Relaxed structures from a DFT study of gaseous FeH; name: iron monohydride

They can include metastable forms and fragments. An ion may have rearranged or come apart. Learned potentials proposed many of the starting structures.

The neutral form of FeH (1 Fe and 1 H atoms, quartet), relaxed in ωB97X-D3(BJ):
2
pbc="F F F"
Fe 0.506 0.598 0.091
H -0.506 -0.598 -0.091

The cation of FeH (1 Fe and 1 H atoms, charge +1, quintet), relaxed in ωB97X-D3(BJ):
2
pbc="F F F"
Fe 0.521 0.584 0.062
H -0.521 -0.584 -0.062

The anion of FeH (1 Fe and 1 H atoms, charge -1, quintet), relaxed in ωB97X-D3(BJ):
2
pbc="F F F"
Fe 0.565 0.633 0.067
H -0.565 -0.633 -0.067
